Relaxed structures from a DFT study of N on O's site in amorphous InGaZnO4

They can include metastable forms and reference structures, such as a clean host or a free molecule. Learned potentials proposed many of the starting structures, and made any amorphous part.

A periodic cell (Ga24In24NO95Zn24, charge -1), relaxed in HSE06:
168
Lattice="12.9229 0 0 0 12.9229 0 0 0 12.9229" pbc="T T T"
O 5.752 0.772 0.095
O 9.678 2.912 0.122
O 8.57 8.295 0.074
Ga 12.776 10.709 0.097
Ga 7.049 4.971 0.209
In 3.778 0.468 0.713
O 1.46 4.008 0.682
O 8.784 5.497 0.723
O 11.376 9.721 0.657
O 10.959 0.142 0.942
Ga 9.733 7.039 0.934
O 6.494 10.449 1.048
Ga 3.288 4.154 1.176
In 6.885 8.415 1.324
O 3.437 11.052 1.306
O 8.098 0.059 1.351
O 4.808 8.033 1.364
Ga 12.866 0.573 1.54
O 0.431 11.69 1.461
O 6.904 3.737 1.644
O 12.118 2.364 1.682
Zn 6.608 1.168 1.816
Ga 1.709 6.897 1.806
O 1.987 0.813 1.908
In 9.241 3.853 1.945
Ga 5.148 11.04 2.1
O 3.139 5.797 2.201
Ga 9.665 12.862 2.239
In 0.079 4.221 2.319
O 10.421 7.656 2.488
Zn 2.059 11.752 2.501
O 4.986 12.825 2.479
O 2.224 8.495 2.611
Zn 10.916 9.567 2.551
O 3.599 3.248 2.76
O 10.994 4.536 2.86
O 0.385 6.251 2.914
O 7.27 7.273 2.924
Ga 4.031 8.371 2.959
O 10.072 11.296 3.107
O 12.51 0.491 3.439
O 9.598 1.402 3.417
Ga 6.724 3.676 3.529
O 4.863 9.932 3.51
In 2.089 2.052 3.646
O 6.496 1.824 3.683
Zn 11.17 6.364 3.703
Zn 3.79 4.951 3.843
In 11.46 2.243 3.912
O 8.471 4.169 3.857
O 12.292 9.754 4.045
Zn 1.296 9.292 4.138
N 0.482 3.25 4.192
O 5.677 4.946 4.248
Zn 5.025 0.631 4.323
Ga 6.299 6.687 4.309
O 1.707 11.229 4.275
O 4.55 7.399 4.416
In 12.524 11.807 4.61
Zn 9.1 11.245 4.736
Zn 8.148 1.332 4.768
O 7.859 9.799 4.759
O 3.227 1.009 4.932
Zn 0.982 6.229 4.859
Zn 5.944 10.19 5.084
O 12.114 5.774 5.437
O 10.226 7.782 5.399
O 2.748 5.386 5.467
Zn 9.176 3.971 5.647
O 1.588 7.959 5.56
O 5.071 12.023 5.573
Ga 8.497 8.358 5.67
Zn 11.353 9.315 5.672
O 8.123 12.567 5.836
O 10.882 2.865 5.893
Zn 12.637 3.926 5.888
O 7.087 7.18 5.898
Zn 3.42 7.34 5.95
O 7.744 2.725 6.021
O 10.835 11.475 5.958
In 2.804 12.158 5.955
O 0.596 12.735 6.387
Zn 10.837 6.396 6.75
O 2.54 10.333 6.857
Zn 6.428 12.045 6.943
Ga 3.141 4.499 7.024
O 5.893 9.869 7.02
Zn 1.216 9.016 7.179
O 4.852 3.943 7.344
O 9.603 4.979 7.297
O 12.307 9.586 7.342
O 2.483 2.889 7.544
O 8.643 8.767 7.498
In 9.331 12.368 7.545
Ga 7.616 2.214 7.724
O 4.114 7.768 7.736
Zn 4.121 9.881 7.738
In 1.081 1.448 7.811
In 12.346 11.656 7.786
O 2.987 0.322 7.86
O 6.194 1.031 7.92
O 12.802 3.498 7.862
In 6.593 8.085 7.872
In 10.866 2.703 8.1
O 9.243 1.412 8.153
In 4.313 2.016 8.24
O 2.277 5.58 8.285
O 11.294 7.195 8.419
O 12.076 0.857 8.532
In 10.373 9.09 8.625
O 7.561 11.823 8.664
Zn 5.869 4.67 8.795
Ga 8.6 5.15 8.827
O 6.979 6.26 8.849
O 10.49 11.212 8.772
O 7.551 3.602 8.921
Ga 2.951 7.132 9.006
Zn 0.868 4.533 9.14
O 1.409 8.214 9.106
O 0.844 11.644 9.437
O 4.022 10.731 9.469
Ga 12.662 7.458 9.581
Ga 6.435 0.027 9.731
In 2.922 12.487 9.834
O 10.192 3.707 9.879
O 6.309 8.71 9.956
O 4.717 0.823 10.052
O 1.527 1.351 10.075
O 4.693 3.581 10.056
Zn 8.196 10.763 10.223
O 9.067 9.012 10.32
Zn 0.694 9.964 10.32
O 12.83 5.85 10.428
O 9.048 6.023 10.394
O 11.927 8.97 10.356
In 12.615 0.333 10.528
O 3.74 6.544 10.547
Ga 5.245 10.041 10.624
O 7.385 1.218 10.74
O 1.858 4.221 10.923
Ga 3.655 4.736 10.965
In 7.662 7.447 10.952
O 6.399 11.44 11.018
In 8.818 2.619 11.074
In 10.802 5.334 11.2
O 10.669 1.205 11.3
In 5.612 2.245 11.551
O 11.92 11.616 11.625
O 7.087 3.747 11.779
In 1.751 2.348 11.932
In 10.376 9.097 11.928
O 4.136 9.271 11.891
O 9.049 11.33 11.932
O 2.965 12.276 11.936
Ga 0.772 5.252 12.176
O 1.272 9.888 12.172
Ga 10.366 12.509 12.21
O 12.119 4.157 12.314
O 10.913 7.028 12.422
O 0.119 1.271 12.493
O 6.411 6.659 12.49
In 4.247 7.181 12.524
Ga 2.943 10.519 12.539
O 4.194 5.028 12.709
O 3.613 2.433 12.754
Ga 11.437 2.391 12.828
Zn 7.274 11.919 12.844
O 1.579 6.742 12.9
